Relaxed structures from a DFT study of Al(CH3CH(CH2)CH3)I2 adsorbed on Al-terminated Al3Ta(110)

They can include metastable forms and reference structures, such as a clean host or a free molecule. Learned potentials proposed many of the starting structures, and made any amorphous part.

A slab (Al67C4H9I2Ta18), relaxed in rev-vdW-DF2 with the first 48 atoms held:
100
Lattice="10.8783 0 0 -2.7196 12.8247 0 0 0 27.5" pbc="T T F"
Al 1.36 2.138 6
Al 4.079 2.138 6
Al 6.799 2.138 6
Al 9.518 2.138 6
Al -1.36 6.412 6
Al 1.36 6.412 6
Al 4.079 6.412 6
Al 6.799 6.412 6
Al -1.36 10.687 6
Al 1.36 10.687 6
Al 4.079 10.687 6
Al 6.799 10.687 6
Al 0 0 7.36
Ta 2.72 0 7.36
Al 5.439 0 7.36
Ta 8.159 0 7.36
Ta 0 4.275 7.36
Al 2.72 4.275 7.36
Ta 5.439 4.275 7.36
Al 8.159 4.275 7.36
Al 0 8.55 7.36
Ta 2.72 8.55 7.36
Al 5.439 8.55 7.36
Ta 8.159 8.55 7.36
Al 1.36 2.138 8.72
Al 4.079 2.138 8.72
Al 6.799 2.138 8.72
Al 9.518 2.138 8.72
Al -1.36 6.412 8.72
Al 1.36 6.412 8.72
Al 4.079 6.412 8.72
Al 6.799 6.412 8.72
Al -1.36 10.687 8.72
Al 1.36 10.687 8.72
Al 4.079 10.687 8.72
Al 6.799 10.687 8.72
Ta 0 0 10.079
Al 2.72 0 10.079
Ta 5.439 0 10.079
Al 8.159 0 10.079
Al 0 4.275 10.079
Ta 2.72 4.275 10.079
Al 5.439 4.275 10.079
Ta 8.159 4.275 10.079
Ta 0 8.55 10.079
Al 2.72 8.55 10.079
Ta 5.439 8.55 10.079
Al 8.159 8.55 10.079
Al 1.358 2.134 11.407
Al 4.08 2.143 11.39
Al 6.798 2.139 11.431
Al 9.512 2.134 11.411
Al 1.356 6.416 11.409
Al 4.082 6.408 11.393
Al 6.8 6.406 11.431
Al 9.515 6.414 11.398
Al -1.359 10.684 11.412
Al 1.359 10.688 11.414
Al 4.08 10.69 11.418
Al 6.8 10.684 11.415
Ta 8.168 0.004 12.772
Ta -0.012 4.276 12.775
Ta 8.167 8.537 12.772
Ta 2.719 8.555 12.789
Ta 0 12.823 12.782
Ta 5.419 4.266 12.868
Al 5.449 0.004 12.998
Al 2.686 4.282 12.967
Al 8.151 4.275 13.017
Al 0.004 8.564 12.999
Al 5.448 8.554 13.029
Al -2.717 12.81 12.999
Al 1.339 2.131 14.042
Al 4.031 2.104 13.998
Al 9.536 2.124 14.04
Al -1.341 6.425 14.026
Al 1.345 6.417 14.043
Al 4.041 6.444 13.998
Al 6.827 6.452 14.15
Al -1.367 10.674 14.052
Al 1.359 10.694 14.058
Al 4.089 10.7 14.061
Al 6.802 10.684 14.055
Al 6.836 2.081 14.152
Al 5.278 4.295 15.654
H 2.173 4.244 15.882
I 7.249 6.019 16.836
I 6.342 1.955 16.861
C 2.48 4.323 16.947
H 3.887 5.979 16.908
C 3.914 4.874 17.005
H 3.065 2.21 17.079
H 1.518 6.278 17.168
H 1.355 2.525 17.47
H 0.45 4.899 17.542
C 2.378 2.925 17.559
C 1.484 5.273 17.623
H 4.353 4.691 18.004
H 2.633 2.955 18.632
H 1.725 5.389 18.693

A slab (Al67C4H9I2Ta18), relaxed in rev-vdW-DF2 with the first 48 atoms held:
100
Lattice="10.8783 0 0 -2.7196 12.8247 0 0 0 27.5" pbc="T T F"
Al 1.36 2.138 6
Al 4.079 2.138 6
Al 6.799 2.138 6
Al 9.518 2.138 6
Al -1.36 6.412 6
Al 1.36 6.412 6
Al 4.079 6.412 6
Al 6.799 6.412 6
Al -1.36 10.687 6
Al 1.36 10.687 6
Al 4.079 10.687 6
Al 6.799 10.687 6
Al 0 0 7.36
Ta 2.72 0 7.36
Al 5.439 0 7.36
Ta 8.159 0 7.36
Ta 0 4.275 7.36
Al 2.72 4.275 7.36
Ta 5.439 4.275 7.36
Al 8.159 4.275 7.36
Al 0 8.55 7.36
Ta 2.72 8.55 7.36
Al 5.439 8.55 7.36
Ta 8.159 8.55 7.36
Al 1.36 2.138 8.72
Al 4.079 2.138 8.72
Al 6.799 2.138 8.72
Al 9.518 2.138 8.72
Al -1.36 6.412 8.72
Al 1.36 6.412 8.72
Al 4.079 6.412 8.72
Al 6.799 6.412 8.72
Al -1.36 10.687 8.72
Al 1.36 10.687 8.72
Al 4.079 10.687 8.72
Al 6.799 10.687 8.72
Ta 0 0 10.079
Al 2.72 0 10.079
Ta 5.439 0 10.079
Al 8.159 0 10.079
Al 0 4.275 10.079
Ta 2.72 4.275 10.079
Al 5.439 4.275 10.079
Ta 8.159 4.275 10.079
Ta 0 8.55 10.079
Al 2.72 8.55 10.079
Ta 5.439 8.55 10.079
Al 8.159 8.55 10.079
Al 1.359 2.139 11.431
Al 4.073 2.134 11.41
Al 6.797 2.134 11.406
Al 9.52 2.143 11.389
Al -1.357 6.408 11.393
Al 1.361 6.406 11.432
Al 4.075 6.414 11.398
Al 6.795 6.416 11.41
Al -1.359 10.69 11.418
Al 1.361 10.684 11.415
Al 4.081 10.684 11.412
Al 6.799 10.687 11.414
Ta 2.729 0.004 12.772
Ta 5.427 4.275 12.775
Ta 2.729 8.537 12.772
Ta 8.158 8.555 12.789
Ta 5.44 12.823 12.782
Ta -0.019 4.267 12.869
Al 0.01 0.003 13
Al 2.712 4.275 13.018
Al 8.125 4.281 12.967
Al 0.009 8.553 13.028
Al 5.444 8.564 12.999
Al 2.723 12.809 12.999
Al 4.098 2.123 14.038
Al 6.778 2.13 14.04
Al 9.471 2.103 13.996
Al 4.099 6.426 14.025
Al 6.784 6.416 14.045
Al 9.479 6.443 13.999
Al -1.35 10.7 14.061
Al 1.363 10.684 14.055
Al 4.072 10.674 14.051
Al 6.799 10.694 14.058
Al 1.397 2.08 14.153
Al 1.388 6.453 14.151
Al -0.155 4.292 15.658
H 7.619 4.168 15.89
I 1.779 6.057 16.842
I 0.967 1.98 16.868
H 9.288 5.937 16.913
C 7.929 4.241 16.955
C 9.346 4.833 17.011
H 8.574 2.143 17.057
H 6.911 6.163 17.203
H 6.861 2.405 17.467
C 7.873 2.833 17.552
H 5.887 4.749 17.567
C 6.91 5.153 17.647
H 9.793 4.662 18.009
H 8.138 2.858 18.622
H 7.153 5.264 18.717

A slab (Al67C4H9I2Ta18), relaxed in rev-vdW-DF2 with the first 48 atoms held:
100
Lattice="10.8783 0 0 -2.7196 12.8247 0 0 0 27.5" pbc="T T F"
Al 1.36 2.138 6
Al 4.079 2.138 6
Al 6.799 2.138 6
Al 9.518 2.138 6
Al -1.36 6.412 6
Al 1.36 6.412 6
Al 4.079 6.412 6
Al 6.799 6.412 6
Al -1.36 10.687 6
Al 1.36 10.687 6
Al 4.079 10.687 6
Al 6.799 10.687 6
Al 0 0 7.36
Ta 2.72 0 7.36
Al 5.439 0 7.36
Ta 8.159 0 7.36
Ta 0 4.275 7.36
Al 2.72 4.275 7.36
Ta 5.439 4.275 7.36
Al 8.159 4.275 7.36
Al 0 8.55 7.36
Ta 2.72 8.55 7.36
Al 5.439 8.55 7.36
Ta 8.159 8.55 7.36
Al 1.36 2.138 8.72
Al 4.079 2.138 8.72
Al 6.799 2.138 8.72
Al 9.518 2.138 8.72
Al -1.36 6.412 8.72
Al 1.36 6.412 8.72
Al 4.079 6.412 8.72
Al 6.799 6.412 8.72
Al -1.36 10.687 8.72
Al 1.36 10.687 8.72
Al 4.079 10.687 8.72
Al 6.799 10.687 8.72
Ta 0 0 10.079
Al 2.72 0 10.079
Ta 5.439 0 10.079
Al 8.159 0 10.079
Al 0 4.275 10.079
Ta 2.72 4.275 10.079
Al 5.439 4.275 10.079
Ta 8.159 4.275 10.079
Ta 0 8.55 10.079
Al 2.72 8.55 10.079
Ta 5.439 8.55 10.079
Al 8.159 8.55 10.079
Al 1.357 2.137 11.415
Al 4.08 2.132 11.42
Al 6.799 2.137 11.412
Al 9.517 2.139 11.411
Al -1.355 6.409 11.41
Al 1.361 6.413 11.432
Al 4.079 6.417 11.388
Al 6.8 6.41 11.407
Al -1.354 10.689 11.399
Al 1.359 10.681 11.431
Al 4.076 10.683 11.393
Al 6.804 10.691 11.407
Ta 8.159 0.005 12.786
Ta -0.012 4.278 12.771
Ta 5.439 4.274 12.783
Ta 8.172 8.552 12.775
Ta -0.008 12.811 12.775
Ta 2.739 8.541 12.869
Al -0.003 0.016 13.001
Al 5.429 0.001 13.025
Al 2.71 4.271 13.004
Al 8.154 4.265 12.995
Al 0.008 8.548 13.017
Al 5.473 8.556 12.967
Al 9.526 2.15 14.05
Al 4.125 6.379 13.994
Al 6.819 6.405 14.041
Al 9.502 6.397 14.038
Al -1.382 10.699 14.026
Al 4.121 10.718 13.998
Al 6.813 10.691 14.044
Al 1.363 2.137 14.058
Al 4.069 2.128 14.065
Al 6.792 2.137 14.054
Al 1.322 6.353 14.154
Al 1.334 10.726 14.151
Al 2.88 8.564 15.657
H 5.985 8.435 15.882
I 0.952 10.335 16.843
I 1.751 6.257 16.869
C 5.678 8.507 16.947
H 4.323 10.204 16.911
H 5.027 6.41 17.046
C 4.262 9.1 17.007
H 6.701 10.426 17.2
H 6.743 6.666 17.451
C 5.732 7.097 17.54
H 7.723 9.008 17.555
C 6.701 9.414 17.64
H 3.817 8.93 18.007
H 5.472 7.119 18.611
H 6.462 9.52 18.711

A slab (Al67C4H9I2Ta18), relaxed in rev-vdW-DF2 with the first 48 atoms held:
100
Lattice="10.8783 0 0 -2.7196 12.8247 0 0 0 27.5" pbc="T T F"
Al 1.36 2.138 6
Al 4.079 2.138 6
Al 6.799 2.138 6
Al 9.518 2.138 6
Al -1.36 6.412 6
Al 1.36 6.412 6
Al 4.079 6.412 6
Al 6.799 6.412 6
Al -1.36 10.687 6
Al 1.36 10.687 6
Al 4.079 10.687 6
Al 6.799 10.687 6
Al 0 0 7.36
Ta 2.72 0 7.36
Al 5.439 0 7.36
Ta 8.159 0 7.36
Ta 0 4.275 7.36
Al 2.72 4.275 7.36
Ta 5.439 4.275 7.36
Al 8.159 4.275 7.36
Al 0 8.55 7.36
Ta 2.72 8.55 7.36
Al 5.439 8.55 7.36
Ta 8.159 8.55 7.36
Al 1.36 2.138 8.72
Al 4.079 2.138 8.72
Al 6.799 2.138 8.72
Al 9.518 2.138 8.72
Al -1.36 6.412 8.72
Al 1.36 6.412 8.72
Al 4.079 6.412 8.72
Al 6.799 6.412 8.72
Al -1.36 10.687 8.72
Al 1.36 10.687 8.72
Al 4.079 10.687 8.72
Al 6.799 10.687 8.72
Ta 0 0 10.079
Al 2.72 0 10.079
Ta 5.439 0 10.079
Al 8.159 0 10.079
Al 0 4.275 10.079
Ta 2.72 4.275 10.079
Al 5.439 4.275 10.079
Ta 8.159 4.275 10.079
Ta 0 8.55 10.079
Al 2.72 8.55 10.079
Ta 5.439 8.55 10.079
Al 8.159 8.55 10.079
Al 1.364 2.135 11.407
Al 4.08 2.139 11.432
Al 6.797 2.142 11.385
Al 9.52 2.136 11.412
Al -1.356 6.416 11.408
Al 1.365 6.415 11.403
Al 4.079 6.409 11.435
Al 6.796 6.408 11.384
Al -1.362 10.69 11.411
Al 1.357 10.688 11.415
Al 4.079 10.683 11.42
Al 6.799 10.687 11.412
Ta 2.708 0.006 12.774
Ta 0.011 4.277 12.782
Ta 2.71 8.54 12.777
Ta 8.158 8.554 12.784
Ta 5.438 12.821 12.783
Ta 5.46 4.271 12.855
Al 5.429 -0.001 13.011
Al 2.729 4.276 13.027
Al 8.191 4.277 12.962
Al 5.426 8.548 13.017
Al -0.004 8.566 12.999
Al 8.152 12.815 12.998
Al 1.343 2.121 14.033
Al 6.846 2.104 13.985
Al -1.345 6.418 14.047
Al 1.341 6.429 14.028
Al 6.841 6.446 13.982
Al -1.354 10.7 14.049
Al 9.534 2.134 14.053
Al 1.361 10.689 14.057
Al 4.069 10.678 14.064
Al 6.794 10.684 14.055
Al 4.047 2.091 14.154
Al 4.053 6.45 14.164
Al 5.707 4.272 15.639
H 8.207 4.489 16.158
C 7.309 4.602 16.801
I 4.335 2.138 16.886
I 4.022 6.232 16.889
H 7.241 5.682 17.037
H 7.497 1.848 17.126
H 9.123 2.542 17.353
C 8.125 2.434 17.815
C 7.531 3.814 18.104
H 6.556 3.672 18.609
H 9.425 4.772 18.595
H 8.246 1.847 18.738
C 8.441 4.592 19.061
H 8.006 5.57 19.317
H 8.608 4.037 19.997

A slab (Al67C4H9I2Ta18), relaxed in rev-vdW-DF2 with the first 48 atoms held:
100
Lattice="10.8783 0 0 -2.7196 12.8247 0 0 0 27.5" pbc="T T F"
Al 1.36 2.138 6
Al 4.079 2.138 6
Al 6.799 2.138 6
Al 9.518 2.138 6
Al -1.36 6.412 6
Al 1.36 6.412 6
Al 4.079 6.412 6
Al 6.799 6.412 6
Al -1.36 10.687 6
Al 1.36 10.687 6
Al 4.079 10.687 6
Al 6.799 10.687 6
Al 0 0 7.36
Ta 2.72 0 7.36
Al 5.439 0 7.36
Ta 8.159 0 7.36
Ta 0 4.275 7.36
Al 2.72 4.275 7.36
Ta 5.439 4.275 7.36
Al 8.159 4.275 7.36
Al 0 8.55 7.36
Ta 2.72 8.55 7.36
Al 5.439 8.55 7.36
Ta 8.159 8.55 7.36
Al 1.36 2.138 8.72
Al 4.079 2.138 8.72
Al 6.799 2.138 8.72
Al 9.518 2.138 8.72
Al -1.36 6.412 8.72
Al 1.36 6.412 8.72
Al 4.079 6.412 8.72
Al 6.799 6.412 8.72
Al -1.36 10.687 8.72
Al 1.36 10.687 8.72
Al 4.079 10.687 8.72
Al 6.799 10.687 8.72
Ta 0 0 10.079
Al 2.72 0 10.079
Ta 5.439 0 10.079
Al 8.159 0 10.079
Al 0 4.275 10.079
Ta 2.72 4.275 10.079
Al 5.439 4.275 10.079
Ta 8.159 4.275 10.079
Ta 0 8.55 10.079
Al 2.72 8.55 10.079
Ta 5.439 8.55 10.079
Al 8.159 8.55 10.079
Al 1.364 2.135 11.406
Al 4.08 2.139 11.433
Al 6.797 2.142 11.385
Al 9.521 2.136 11.411
Al -1.356 6.416 11.409
Al 1.365 6.415 11.404
Al 4.079 6.409 11.435
Al 6.796 6.408 11.385
Al -1.362 10.69 11.411
Al 1.358 10.689 11.415
Al 4.079 10.683 11.419
Al 6.799 10.687 11.413
Ta 2.708 0.007 12.774
Ta 0.011 4.277 12.782
Ta 2.71 8.54 12.776
Ta 8.158 8.554 12.784
Ta 5.439 12.821 12.783
Ta 5.46 4.273 12.856
Al 5.429 -0.001 13.013
Al 2.729 4.276 13.027
Al 8.191 4.276 12.962
Al 5.426 8.547 13.015
Al -0.004 8.566 12.999
Al 8.152 12.815 12.998
Al 1.342 2.121 14.031
Al 6.845 2.104 13.984
Al -1.345 6.417 14.048
Al 1.341 6.429 14.028
Al 6.842 6.446 13.983
Al -1.354 10.7 14.05
Al 9.533 2.133 14.052
Al 1.36 10.689 14.057
Al 4.069 10.677 14.063
Al 6.794 10.684 14.055
Al 4.048 2.092 14.155
Al 4.052 6.452 14.165
Al 5.705 4.268 15.642
H 8.209 4.431 16.163
C 7.313 4.543 16.811
I 4.265 2.179 16.89
I 4.071 6.278 16.89
H 7.411 1.773 17.088
H 7.263 5.618 17.072
H 9.062 2.412 17.294
C 8.069 2.329 17.774
C 7.524 3.722 18.094
H 6.551 3.602 18.608
H 9.453 4.608 18.581
H 8.189 1.723 18.685
C 8.47 4.45 19.056
H 8.069 5.435 19.337
H 8.63 3.87 19.979
